Relaxed point defects in ZnBeSe2 (Pmn21)

Each is one defect in a periodic cell, named by the atoms that it adds and removes. Nearby atoms may have rearranged, and its site needn't be the most stable one. Unless it was free, the lattice is the bulk crystal's, which may come from another functional.

One Se vacancy (Be48Se95Zn48, charge +2), loosely relaxed in r2SCAN:
191
Lattice="-7.6062 0 6.2814 7.6062 0 6.2814 0 39.9109 0" pbc="T T T"
Zn 0 7.681 0.029
Be -0.001 33.372 0.015
Se -1.905 10.656 2.25
Se -0.001 14.159 2.218
Se 0 20.349 2.237
Se -1.903 23.845 2.215
Se 1.902 23.845 2.215
Se -1.902 30.003 2.238
Se 1.902 30.004 2.238
Se 0 33.451 2.244
Se 1.903 10.657 2.25
Se -1.984 4.433 2.4
Se 1.981 4.434 2.4
Se -1.902 17.264 2.434
Se 1.901 17.263 2.434
Se -0.001 26.939 2.433
Se -1.875 36.942 2.389
Se 1.874 36.942 2.39
Se -0.003 7.553 2.471
Be -0.001 9.744 3.102
Zn -1.902 12.978 3.126
Zn 1.901 12.979 3.126
Be -0.001 16.218 3.107
Be -1.902 19.407 3.087
Be 1.901 19.407 3.088
Zn 0 22.629 3.118
Be -1.902 25.871 3.106
Be 1.901 25.872 3.106
Be 0 29.05 3.094
Zn -3.809 35.647 3.148
Zn 3.808 35.647 3.148
Zn -3.818 3.119 3.239
Zn 3.815 3.119 3.238
Be -1.931 6.573 3.169
Be 1.928 6.575 3.168
Zn -1.903 32.226 3.158
Zn 1.903 32.227 3.158
Zn 0 35.624 3.218
Zn -0.001 3.661 3.341
Zn -2.333 39.026 3.316
Zn 2.329 39.025 3.318
Se -5.708 6.445 5.391
Se -1.903 6.439 5.397
Se 1.901 6.438 5.395
Se 5.705 6.445 5.394
Se -3.804 9.908 5.388
Se -0.001 9.907 5.388
Se 3.802 9.908 5.388
Se -3.804 16.071 5.357
Se 0 16.071 5.357
Se 3.802 16.071 5.357
Se -5.705 19.566 5.377
Se -1.902 19.566 5.377
Se 1.901 19.566 5.377
Se 5.705 19.566 5.377
Se -5.705 25.758 5.357
Se -1.902 25.759 5.357
Se 1.902 25.758 5.357
Se 5.704 25.758 5.357
Se -3.804 29.265 5.38
Se -0.001 29.263 5.379
Se 3.803 29.265 5.38
Se -3.784 2.87 5.61
Se -0.002 2.87 5.551
Se 3.782 2.871 5.61
Se -5.705 12.973 5.58
Se -1.902 12.974 5.579
Se 1.901 12.973 5.579
Se 5.704 12.973 5.58
Se -3.803 22.652 5.573
Se 0 22.651 5.573
Se 3.802 22.652 5.573
Se -5.704 32.366 5.596
Se -1.899 32.365 5.596
Se 1.898 32.365 5.595
Se 5.703 32.367 5.597
Se -3.784 35.522 5.554
Se 0 35.529 5.598
Se 3.782 35.523 5.553
Se -5.673 39.152 5.599
Se -1.896 39.152 5.609
Se 1.894 39.15 5.61
Se 5.669 39.152 5.599
Be -5.706 10.865 6.246
Be -1.902 10.866 6.245
Be 1.9 10.866 6.245
Be 5.703 10.865 6.245
Be -3.804 14.046 6.248
Be -0.001 14.047 6.248
Be 3.802 14.046 6.248
Be -3.804 20.512 6.228
Be -0.001 20.511 6.229
Be 3.803 20.512 6.228
Be -5.705 23.701 6.246
Be -1.902 23.701 6.246
Be 1.901 23.701 6.246
Be 5.704 23.701 6.246
Be -5.705 30.181 6.233
Be -1.901 30.18 6.233
Be 1.9 30.18 6.233
Be 5.704 30.181 6.233
Zn -3.794 0.567 6.324
Zn -0.001 0.564 6.272
Zn 3.791 0.567 6.323
Zn -5.664 4.229 6.273
Zn -1.901 4.225 6.322
Zn 1.898 4.224 6.322
Zn 5.662 4.229 6.273
Zn -3.806 7.682 6.304
Zn 0 7.682 6.305
Zn 3.803 7.682 6.304
Zn -5.705 17.291 6.261
Zn -1.902 17.291 6.261
Zn 1.901 17.291 6.261
Zn 5.704 17.291 6.261
Zn -3.804 26.949 6.261
Zn 0 26.948 6.261
Zn 3.803 26.949 6.261
Be -3.8 33.372 6.295
Be 0 33.372 6.308
Be 3.799 33.373 6.295
Zn -5.704 36.757 6.264
Zn 5.702 36.758 6.263
Zn -1.902 36.771 6.362
Zn 1.901 36.771 6.362
Se -1.896 10.663 8.531
Se 1.893 10.664 8.531
Se -3.805 14.159 8.499
Se -0.001 14.161 8.498
Se 3.803 14.159 8.499
Se -3.804 20.35 8.518
Se -0.001 20.35 8.518
Se 3.803 20.349 8.518
Se -1.903 23.844 8.496
Se 1.902 23.844 8.496
Se -1.899 30.008 8.521
Se 1.898 30.007 8.52
Se -3.799 33.448 8.52
Se 3.798 33.447 8.519
Se -0.001 33.475 8.53
Se -3.875 0.772 8.723
Se -0.002 0.75 8.708
Se 3.872 0.773 8.72
Se -1.897 4.37 8.728
Se 1.896 4.371 8.728
Se -0.003 7.543 8.744
Se -3.786 7.567 8.746
Se 3.785 7.568 8.745
Se -1.902 17.264 8.716
Se 1.901 17.264 8.716
Se -3.803 26.94 8.715
Se 0 26.938 8.715
Se 3.803 26.94 8.715
Se -1.918 37.037 8.743
Se 1.916 37.038 8.743
Be 1.895 6.533 9.448
Be -0.002 9.734 9.383
Be -3.795 9.75 9.382
Be 3.792 9.751 9.382
Zn -1.901 12.983 9.409
Zn 1.9 12.983 9.409
Be -3.803 16.218 9.388
Be -0.001 16.219 9.389
Be 3.803 16.218 9.388
Be -1.902 19.407 9.369
Be 1.901 19.407 9.369
Zn -3.803 22.628 9.4
Zn 0 22.629 9.399
Zn 3.803 22.628 9.4
Be -1.902 25.871 9.387
Be 1.902 25.871 9.387
Be -0.001 29.049 9.375
Be -3.802 29.051 9.376
Be 3.801 29.051 9.376
Zn -1.895 32.233 9.44
Zn 1.894 32.233 9.439
Zn 0 35.694 9.43
Zn -1.926 39.356 9.441
Zn 1.924 39.356 9.441
Zn -0.001 3.108 9.495
Be -1.898 6.531 9.45
Se 0 16.07 11.639
Se -0.001 9.904 11.671
Se 0 29.264 11.661
Se -0.001 35.514 11.831
Se -0.001 2.893 11.941
Se 0 22.652 11.854
Zn -0.002 0.55 12.056
Be 0 14.045 12.53
Be 0 20.511 12.51
Zn 0 26.949 12.542

One Se vacancy (Be48Se95Zn48, charge -2), relaxed in r2SCAN:
191
Lattice="-7.6062 0 6.2814 7.6062 0 6.2814 0 39.9109 0" pbc="T T T"
Be -0.001 33.507 0.045
Zn 0.001 0.812 1.116
Se -1.905 10.61 2.216
Se 1.903 10.61 2.217
Se -0.001 14.134 2.213
Se 0 20.354 2.228
Se -1.903 23.861 2.209
Se 1.902 23.861 2.209
Se -1.908 30.055 2.253
Se 1.907 30.055 2.253
Se -0.001 33.481 2.275
Se -1.901 4.364 2.394
Se 1.898 4.364 2.395
Se -0.002 7.509 2.411
Se -1.903 17.254 2.424
Se 1.901 17.254 2.424
Se 0 26.976 2.433
Se -1.918 36.972 2.495
Se 1.915 36.972 2.495
Zn -0.001 2.69 2.671
Zn -3.761 2.981 3.133
Zn 3.759 2.982 3.134
Be -1.904 6.423 3.113
Be 1.901 6.423 3.113
Be -0.001 9.624 3.069
Zn -1.902 12.87 3.103
Zn 1.901 12.871 3.102
Be -0.001 16.17 3.094
Be -1.902 19.392 3.074
Be 1.901 19.391 3.074
Zn 0 22.647 3.106
Be -1.902 25.921 3.097
Be 1.901 25.921 3.097
Be 0 29.138 3.089
Zn -1.233 39.326 3.133
Zn 1.233 39.327 3.133
Zn -1.909 32.358 3.183
Zn 1.909 32.358 3.182
Zn -3.845 35.817 3.232
Zn -0.001 35.757 3.198
Zn 3.844 35.817 3.231
Se -0.001 2.749 5.304
Se -5.699 6.371 5.319
Se -1.9 6.356 5.34
Se 1.897 6.356 5.34
Se 5.696 6.371 5.319
Se -3.802 9.833 5.363
Se -0.001 9.832 5.361
Se 3.799 9.833 5.363
Se -3.804 16.052 5.351
Se -0.001 16.053 5.351
Se 3.802 16.052 5.351
Se -5.705 19.563 5.367
Se -1.902 19.563 5.367
Se 1.901 19.563 5.367
Se 5.704 19.563 5.367
Se -5.705 25.781 5.355
Se -1.901 25.781 5.355
Se 1.901 25.781 5.355
Se 5.704 25.78 5.355
Se -3.803 29.311 5.388
Se -0.001 29.313 5.386
Se 3.803 29.312 5.389
Se -3.831 2.825 5.553
Se 3.828 2.824 5.552
Se -5.705 12.935 5.567
Se -1.901 12.936 5.568
Se 1.899 12.935 5.567
Se 5.702 12.936 5.568
Se -3.803 22.659 5.564
Se 0 22.657 5.566
Se 3.802 22.658 5.565
Se -5.702 32.424 5.623
Se -1.901 32.43 5.628
Se 1.9 32.428 5.628
Se 5.701 32.424 5.624
Se -3.811 35.604 5.633
Se -0.002 35.598 5.627
Se 3.809 35.603 5.633
Se -1.906 39.209 5.557
Se 1.903 39.211 5.557
Se -5.88 39.311 5.786
Se 5.879 39.31 5.783
Zn -1.848 4.015 6.183
Zn 1.846 4.016 6.182
Be -5.704 10.761 6.202
Be -1.902 10.762 6.201
Be 1.899 10.762 6.201
Be 5.702 10.761 6.201
Be -3.803 13.985 6.238
Be -0.001 13.987 6.238
Be 3.801 13.986 6.238
Zn -5.705 17.266 6.243
Zn -1.902 17.266 6.243
Zn 1.901 17.266 6.244
Zn 5.705 17.265 6.243
Be -3.804 20.517 6.215
Be -0.001 20.516 6.215
Be 3.803 20.517 6.215
Be -5.705 23.738 6.233
Be -1.901 23.738 6.233
Be 1.901 23.738 6.233
Be 5.704 23.738 6.233
Zn -3.803 27.038 6.247
Zn 0 27.038 6.249
Zn 3.803 27.038 6.247
Be -5.704 30.294 6.25
Be -1.902 30.298 6.249
Be 1.901 30.296 6.249
Be 5.704 30.294 6.25
Zn -5.737 4.099 6.287
Zn 5.734 4.099 6.287
Zn -3.802 7.5 6.254
Zn -0.002 7.502 6.25
Zn 3.799 7.5 6.254
Be -3.806 33.515 6.345
Be 0 33.519 6.347
Be 3.804 33.514 6.345
Zn -3.826 0.497 6.405
Zn -0.002 0.546 6.384
Zn 3.825 0.496 6.405
Zn -5.713 36.968 6.379
Zn -1.9 36.951 6.386
Zn 1.898 36.952 6.387
Zn 5.711 36.967 6.379
Se -1.897 10.608 8.499
Se 1.894 10.608 8.499
Se -3.802 14.132 8.495
Se -0.001 14.134 8.495
Se 3.802 14.131 8.495
Se -3.804 20.352 8.509
Se -0.001 20.353 8.51
Se 3.803 20.352 8.509
Se -1.901 23.861 8.49
Se 1.901 23.86 8.49
Se -1.897 30.063 8.535
Se 1.896 30.063 8.535
Se -1.921 4.304 8.606
Se 1.918 4.303 8.605
Se -3.792 33.524 8.573
Se 3.792 33.524 8.574
Se -0.001 33.566 8.574
Se -3.803 7.511 8.697
Se -0.001 7.482 8.693
Se 3.799 7.511 8.697
Se -1.903 17.254 8.705
Se 1.901 17.254 8.706
Se -3.802 26.974 8.712
Se 0 26.972 8.714
Se 3.801 26.974 8.712
Se -4.036 0.627 8.814
Se 4.035 0.627 8.814
Se -0.001 0.753 8.76
Se 1.9 37.15 8.8
Se -1.901 37.15 8.798
Be -1.915 6.391 9.369
Be 1.912 6.391 9.37
Be -3.798 9.626 9.355
Be -0.002 9.607 9.355
Be 3.796 9.626 9.355
Zn -1.9 12.87 9.385
Zn 1.899 12.87 9.384
Be -3.804 16.169 9.375
Be -0.001 16.171 9.376
Be 3.802 16.169 9.375
Be -1.903 19.391 9.355
Be 1.901 19.391 9.355
Zn -3.803 22.645 9.386
Zn 0 22.646 9.387
Zn 3.803 22.645 9.386
Be -1.902 25.92 9.379
Be 1.901 25.92 9.379
Be -3.799 29.135 9.373
Be 0 29.133 9.371
Be 3.799 29.135 9.373
Zn -0.002 3.105 9.461
Zn -1.891 32.368 9.458
Zn 1.89 32.368 9.458
Zn -0.001 35.878 9.503
Zn -1.967 39.511 9.657
Zn 1.965 39.512 9.658
Se -0.001 9.833 11.643
Se 0 16.051 11.633
Se 0 29.31 11.669
Se -0.002 2.851 11.805
Se 0 22.658 11.847
Se -0.001 35.594 11.893
Zn -0.001 7.498 12.525
Be -0.001 13.984 12.519
Be 0 20.516 12.497
Zn 0 27.037 12.53

One Se vacancy (Be48Se95Zn48, charge +1, atomic moments summing to 0.4 μB), relaxed in r2SCAN:
191
Lattice="-7.6062 0 6.2814 7.6062 0 6.2814 0 39.9109 0" pbc="T T T"
Zn 0 7.629 0.032
Zn 0 0.43 0.123
Se -0.001 14.143 2.223
Se -0.001 20.35 2.237
Se -1.903 23.853 2.214
Se 1.902 23.854 2.214
Se -1.905 30.032 2.238
Se 1.904 30.033 2.238
Se -0.001 33.469 2.223
Se -1.904 10.629 2.251
Se 1.903 10.629 2.251
Se -1.975 4.409 2.414
Se 1.973 4.409 2.414
Se -1.903 17.257 2.434
Se 1.901 17.257 2.434
Se -0.001 26.955 2.433
Se -1.872 37.011 2.414
Se 1.871 37.011 2.414
Se -0.002 7.528 2.478
Be -0.001 9.701 3.108
Zn -1.903 12.937 3.122
Zn 1.901 12.938 3.122
Be -0.001 16.2 3.105
Be -1.902 19.401 3.086
Be 1.901 19.402 3.086
Zn 0 22.637 3.115
Be -1.903 25.89 3.104
Be 1.901 25.891 3.104
Be 0 29.082 3.088
Zn -1.91 32.283 3.149
Zn 1.909 32.283 3.149
Zn -1.673 39.319 3.069
Zn 1.667 39.32 3.068
Zn -3.807 3.03 3.197
Zn 3.806 3.029 3.196
Be -1.929 6.53 3.181
Be 1.926 6.53 3.181
Zn -0.001 35.678 3.161
Zn -0.001 3.594 3.359
Se -5.711 6.402 5.402
Se -1.902 6.404 5.41
Se 1.9 6.404 5.41
Se 5.71 6.402 5.402
Se -3.805 9.874 5.396
Se -0.001 9.876 5.397
Se 3.804 9.874 5.395
Se -3.803 16.056 5.358
Se -0.001 16.056 5.358
Se 3.802 16.056 5.358
Se -5.705 19.56 5.378
Se -1.902 19.561 5.378
Se 1.901 19.561 5.378
Se 5.704 19.561 5.378
Se -5.705 25.767 5.357
Se -1.902 25.766 5.357
Se 1.901 25.766 5.357
Se 5.704 25.767 5.357
Se -3.802 29.277 5.376
Se -0.001 29.277 5.377
Se 3.801 29.277 5.376
Se -3.788 35.556 5.547
Se 3.786 35.556 5.547
Se -1.874 39.196 5.488
Se 1.871 39.196 5.486
Se -0.001 2.826 5.577
Se -3.795 2.867 5.591
Se 3.793 2.867 5.59
Se -5.706 12.953 5.58
Se -1.903 12.955 5.579
Se 1.902 12.953 5.58
Se 5.704 12.954 5.58
Se -3.804 22.654 5.573
Se -0.001 22.653 5.572
Se 3.802 22.654 5.573
Se -5.7 32.384 5.589
Se -1.902 32.385 5.592
Se 1.901 32.385 5.592
Se 5.699 32.384 5.589
Se -0.001 35.557 5.564
Se -5.687 39.16 5.628
Se 5.686 39.16 5.628
Be -5.705 10.831 6.244
Be -1.902 10.832 6.243
Be 1.9 10.831 6.243
Be 5.704 10.831 6.244
Be 0 14.022 6.249
Be -3.804 20.513 6.227
Be -0.001 20.512 6.227
Be 3.803 20.513 6.227
Be -5.706 23.714 6.243
Be -1.901 23.714 6.243
Be 1.9 23.714 6.243
Be 5.704 23.714 6.243
Be -5.702 30.215 6.23
Be -1.902 30.216 6.231
Be 1.9 30.216 6.232
Be 5.701 30.215 6.23
Zn -3.763 0.553 6.311
Zn 3.761 0.552 6.31
Zn -5.706 4.163 6.291
Zn -1.896 4.165 6.335
Zn 1.895 4.165 6.336
Zn 5.704 4.163 6.291
Zn -3.808 7.626 6.311
Zn 0 7.63 6.313
Zn 3.806 7.626 6.311
Be -3.804 14.022 6.25
Be 3.802 14.023 6.25
Zn -5.705 17.278 6.257
Zn -1.902 17.279 6.257
Zn 1.901 17.279 6.257
Zn 5.704 17.279 6.257
Zn -3.804 26.976 6.255
Zn 0 26.975 6.256
Zn 3.802 26.976 6.255
Be -3.799 33.425 6.287
Be -0.001 33.423 6.288
Be 3.798 33.425 6.287
Zn -5.706 36.784 6.307
Zn 5.705 36.784 6.307
Zn -1.895 36.857 6.294
Zn 1.893 36.857 6.294
Zn -0.001 0.493 6.364
Se -1.896 10.634 8.532
Se 1.894 10.633 8.532
Se -3.803 14.143 8.504
Se -0.001 14.145 8.503
Se 3.802 14.143 8.504
Se -3.804 20.35 8.518
Se -0.001 20.349 8.518
Se 3.803 20.35 8.518
Se -1.902 23.854 8.495
Se 1.901 23.853 8.495
Se -1.902 30.042 8.521
Se 1.901 30.041 8.521
Se -3.805 33.512 8.514
Se 0 33.509 8.51
Se 3.804 33.512 8.514
Se -3.943 0.7 8.72
Se 3.94 0.702 8.719
Se -1.888 4.322 8.749
Se 1.886 4.321 8.749
Se -1.902 17.258 8.715
Se 1.901 17.258 8.715
Se -3.802 26.954 8.713
Se 0 26.958 8.715
Se 3.801 26.955 8.713
Se -1.911 37.083 8.694
Se 1.909 37.083 8.694
Se 0 0.725 8.753
Se -3.786 7.536 8.756
Se -0.001 7.512 8.755
Se 3.783 7.537 8.756
Be -3.795 9.706 9.388
Be -0.001 9.69 9.389
Be 3.793 9.707 9.388
Zn -1.9 12.94 9.404
Zn 1.898 12.94 9.404
Be -3.803 16.2 9.387
Be -0.001 16.201 9.387
Be 3.802 16.2 9.387
Be -1.903 19.402 9.368
Be 1.901 19.402 9.367
Zn -3.803 22.636 9.397
Zn -0.001 22.636 9.396
Zn 3.802 22.636 9.397
Be -1.901 25.891 9.386
Be 1.901 25.89 9.385
Be -3.802 29.081 9.368
Be -0.001 29.087 9.37
Be 3.801 29.082 9.368
Zn -1.902 32.297 9.426
Zn 1.901 32.297 9.426
Zn -3.786 35.748 9.429
Zn 3.784 35.748 9.429
Zn -0.001 35.756 9.394
Be -1.897 6.473 9.457
Be 1.896 6.472 9.457
Zn -1.956 39.371 9.495
Zn 1.955 39.37 9.495
Zn -0.001 3.036 9.567
Se -0.001 16.056 11.639
Se -0.001 9.875 11.678
Se -0.001 29.28 11.659
Se -0.001 35.542 11.802
Se -0.001 22.653 11.853
Se -0.001 2.77 12.018
Be -0.001 14.022 12.532
Be 0 20.513 12.509
Zn 0 26.976 12.538
Be -0.001 33.416 12.555

One Se vacancy (Be48Se95Zn48, charge -1, atomic moments summing to 0.6 μB), relaxed in r2SCAN:
191
Lattice="-7.6062 0 6.2814 7.6062 0 6.2814 0 39.9109 0" pbc="T T T"
Be -0.001 33.504 0.043
Zn -0.001 0.698 0.975
Se -1.906 10.589 2.219
Se 1.904 10.589 2.219
Se -0.001 14.122 2.208
Se -0.001 20.351 2.228
Se -1.902 23.872 2.212
Se 1.901 23.872 2.212
Se -1.906 30.076 2.262
Se 1.905 30.076 2.262
Se -0.001 33.513 2.274
Se -1.893 4.308 2.404
Se 1.89 4.308 2.404
Se -0.001 7.479 2.421
Se -1.902 17.246 2.417
Se 1.901 17.246 2.417
Se -0.001 26.991 2.435
Se -1.888 37.045 2.493
Se 1.887 37.045 2.492
Zn -0.001 2.705 2.788
Zn -3.783 2.981 3.136
Zn 3.779 2.981 3.137
Be -1.891 6.399 3.131
Be 1.889 6.399 3.131
Be -0.001 9.618 3.067
Zn -1.902 12.874 3.098
Zn 1.901 12.874 3.098
Be -0.001 16.169 3.092
Be -1.903 19.389 3.071
Be 1.901 19.389 3.071
Zn 0 22.646 3.105
Be -1.902 25.928 3.103
Be 1.901 25.928 3.103
Be 0 29.142 3.101
Zn -1.328 39.429 3.065
Zn 1.328 39.429 3.066
Zn -1.906 32.361 3.186
Zn 1.906 32.361 3.186
Zn -3.821 35.84 3.221
Zn -0.001 35.763 3.199
Zn 3.82 35.84 3.221
Se -0.001 2.744 5.34
Se -5.707 6.357 5.335
Se 5.705 6.357 5.335
Se -3.803 16.037 5.348
Se -0.001 16.036 5.349
Se 3.802 16.038 5.349
Se -1.897 6.342 5.358
Se 1.895 6.342 5.358
Se -3.802 9.816 5.361
Se -0.001 9.825 5.358
Se 3.8 9.816 5.361
Se -5.706 19.561 5.364
Se -1.902 19.561 5.364
Se 1.901 19.562 5.364
Se 5.704 19.561 5.364
Se -5.706 25.789 5.361
Se -1.902 25.79 5.361
Se 1.901 25.79 5.36
Se 5.705 25.789 5.361
Se -3.803 29.324 5.395
Se -0.001 29.329 5.396
Se 3.802 29.324 5.395
Se -1.876 39.228 5.505
Se 1.875 39.228 5.506
Se -3.819 2.828 5.554
Se 3.816 2.828 5.555
Se -5.704 12.917 5.561
Se -1.902 12.917 5.56
Se 1.901 12.917 5.56
Se 5.702 12.917 5.561
Se -3.803 22.662 5.565
Se -0.001 22.66 5.565
Se 3.802 22.662 5.565
Se -5.7 32.441 5.629
Se -1.904 32.444 5.633
Se 1.903 32.444 5.633
Se 5.698 32.441 5.629
Se -3.811 35.624 5.621
Se -0.001 35.604 5.619
Se 3.809 35.624 5.621
Se -5.85 39.296 5.772
Se 5.849 39.296 5.772
Zn -1.849 4.033 6.213
Zn 1.846 4.032 6.213
Be -5.704 10.759 6.204
Be -1.903 10.76 6.204
Be 1.901 10.76 6.204
Be 5.702 10.759 6.204
Be -3.803 13.978 6.232
Be -0.001 13.977 6.233
Be 3.802 13.978 6.232
Zn -5.705 17.265 6.237
Zn -1.901 17.265 6.238
Zn 1.901 17.265 6.237
Zn 5.705 17.265 6.238
Be -3.804 20.516 6.214
Be -0.001 20.515 6.215
Be 3.803 20.516 6.214
Be -5.705 23.738 6.236
Be -1.902 23.738 6.236
Be 1.9 23.738 6.236
Be 5.704 23.738 6.236
Zn -5.715 4.11 6.292
Zn 5.713 4.111 6.292
Zn -3.804 7.512 6.259
Zn -0.001 7.528 6.257
Zn 3.802 7.512 6.259
Zn -3.803 27.037 6.251
Zn 0 27.039 6.25
Zn 3.803 27.037 6.251
Be -5.703 30.296 6.256
Be -1.904 30.298 6.257
Be 1.903 30.297 6.257
Be 5.701 30.295 6.256
Be -3.805 33.52 6.344
Be -0.001 33.51 6.346
Be 3.803 33.52 6.345
Zn -1.897 36.95 6.347
Zn 1.895 36.95 6.347
Zn -3.799 0.506 6.362
Zn -0.001 0.545 6.4
Zn 3.797 0.506 6.363
Zn -5.722 36.935 6.379
Zn 5.719 36.935 6.38
Se -1.9 10.591 8.501
Se 1.898 10.592 8.501
Se -3.804 14.121 8.489
Se -0.001 14.122 8.49
Se 3.803 14.121 8.489
Se -3.803 20.351 8.508
Se -0.001 20.352 8.509
Se 3.802 20.351 8.508
Se -1.901 23.872 8.493
Se 1.901 23.872 8.493
Se -1.901 30.089 8.546
Se 1.9 30.089 8.546
Se -1.894 4.272 8.645
Se 1.89 4.273 8.645
Se -3.804 33.564 8.574
Se 0 33.579 8.571
Se 3.804 33.564 8.574
Se -3.809 7.469 8.706
Se -0.001 7.463 8.703
Se 3.807 7.468 8.705
Se -1.903 17.244 8.699
Se 1.901 17.244 8.698
Se -3.802 26.989 8.715
Se -0.001 26.992 8.716
Se 3.801 26.989 8.715
Se -4 0.638 8.776
Se 3.998 0.638 8.776
Se -0.001 0.736 8.773
Se -1.911 37.158 8.768
Se 1.91 37.158 8.768
Be -1.908 6.383 9.385
Be 1.906 6.383 9.385
Be -3.8 9.611 9.351
Be -0.001 9.607 9.35
Be 3.798 9.61 9.351
Zn -1.902 12.876 9.381
Zn 1.901 12.876 9.382
Be -3.804 16.168 9.373
Be -0.001 16.169 9.373
Be 3.803 16.168 9.373
Be -1.902 19.388 9.352
Be 1.9 19.388 9.352
Zn -3.803 22.646 9.386
Zn 0 22.647 9.387
Zn 3.803 22.646 9.385
Be -1.901 25.928 9.384
Be 1.9 25.928 9.384
Be -3.801 29.14 9.381
Be -0.001 29.145 9.382
Be 3.8 29.14 9.381
Zn -0.002 3.042 9.54
Zn -1.9 32.382 9.464
Zn 1.899 32.382 9.463
Zn -0.001 35.873 9.475
Zn -1.961 39.477 9.641
Zn 1.959 39.477 9.641
Se -0.001 9.825 11.639
Se -0.001 16.035 11.63
Se -0.001 29.327 11.678
Se -0.001 22.661 11.847
Se -0.001 2.784 11.932
Se -0.001 35.601 11.873
Zn -0.001 7.526 12.534
Be -0.001 13.976 12.514
Be -0.001 20.516 12.496
Zn 0 27.038 12.533
